Relaxed structures: P-3m1 BaMg2P2(10-11) on Fm-3m GeTe(100)

2 cells of BaMg2P2(10-11) on 4 of GeTe(100), with [1-210] along [011]; the film is strained by −0.7% and −3.4% in the plane and +0.9% along its normal. The learned potential PET-MAD placed the film on the substrate, for up to three pairs of terminations. DFT then relaxed up to 6 Å on each side of the interface, with the rest of the substrate held and the rest of the film rigid, and the same atoms of each slab alone.

The strained slab of P-3m1 BaMg2P2(10-11) alone (14 Ba, 28 Mg and 28 P atoms), relaxed in r2SCAN+rVV10:
70
Lattice="4.2036 0 0 0 16.8142 0 0 0 35.84" pbc="T T F"
Mg 4.16 7.107 7.045
Mg 2.057 15.514 7.045
P 2.06 8.359 7.512
P 4.16 16.766 7.512
Ba 2.059 2.42 7.606
Ba 4.163 10.827 7.604
P 4.16 4.781 7.968
P 2.06 13.187 7.969
Mg 2.059 5.975 8.818
Mg 4.162 14.381 8.818
Mg 4.159 0.391 10.099
Mg 2.057 8.8 10.098
P 2.057 1.652 10.884
P 4.159 10.06 10.883
Ba 4.161 4.065 11.135
Ba 2.058 12.472 11.136
P 2.056 6.5 11.346
P 4.159 14.908 11.346
Mg 4.159 7.748 12.111
Mg 2.057 16.155 12.111
Mg 2.057 2.094 13.517
Mg 4.159 10.501 13.517
P 4.16 3.333 14.332
P 2.058 11.74 14.332
Ba 2.057 5.752 14.514
Ba 4.159 14.159 14.514
P 4.159 8.173 14.7
P 2.057 16.58 14.7
Mg 4.159 1.006 15.516
Mg 2.057 9.414 15.516
Mg 4.159 3.76 16.921
Mg 2.057 12.167 16.921
P 2.058 4.999 17.736
P 4.16 13.406 17.736
Ba 4.159 7.418 17.918
Ba 2.057 15.825 17.918
P 4.159 1.432 18.104
P 2.057 9.839 18.104
Mg 2.057 2.672 18.921
Mg 4.159 11.079 18.921
Mg 2.057 5.426 20.326
Mg 4.159 13.833 20.326
P 4.16 6.665 21.141
P 2.058 15.072 21.141
Ba 4.159 0.676 21.323
Ba 2.057 9.084 21.323
P 2.057 3.098 21.509
P 4.159 11.505 21.509
Mg 4.159 4.338 22.326
Mg 2.057 12.745 22.326
Mg 4.159 7.091 23.731
Mg 2.057 15.498 23.731
P 2.058 8.342 24.495
P 4.159 16.75 24.495
Ba 2.057 2.368 24.705
Ba 4.159 10.775 24.705
P 4.158 4.784 24.96
P 2.057 13.191 24.96
Mg 2.058 6.042 25.745
Mg 4.159 14.45 25.745
Mg 4.161 0.463 27.023
Mg 2.059 8.87 27.023
P 2.059 1.656 27.876
P 4.161 10.063 27.876
Ba 4.162 4.018 28.228
Ba 2.06 12.425 28.228
P 2.06 6.489 28.331
P 4.162 14.896 28.331
Mg 4.161 7.739 28.795
Mg 2.059 16.146 28.795
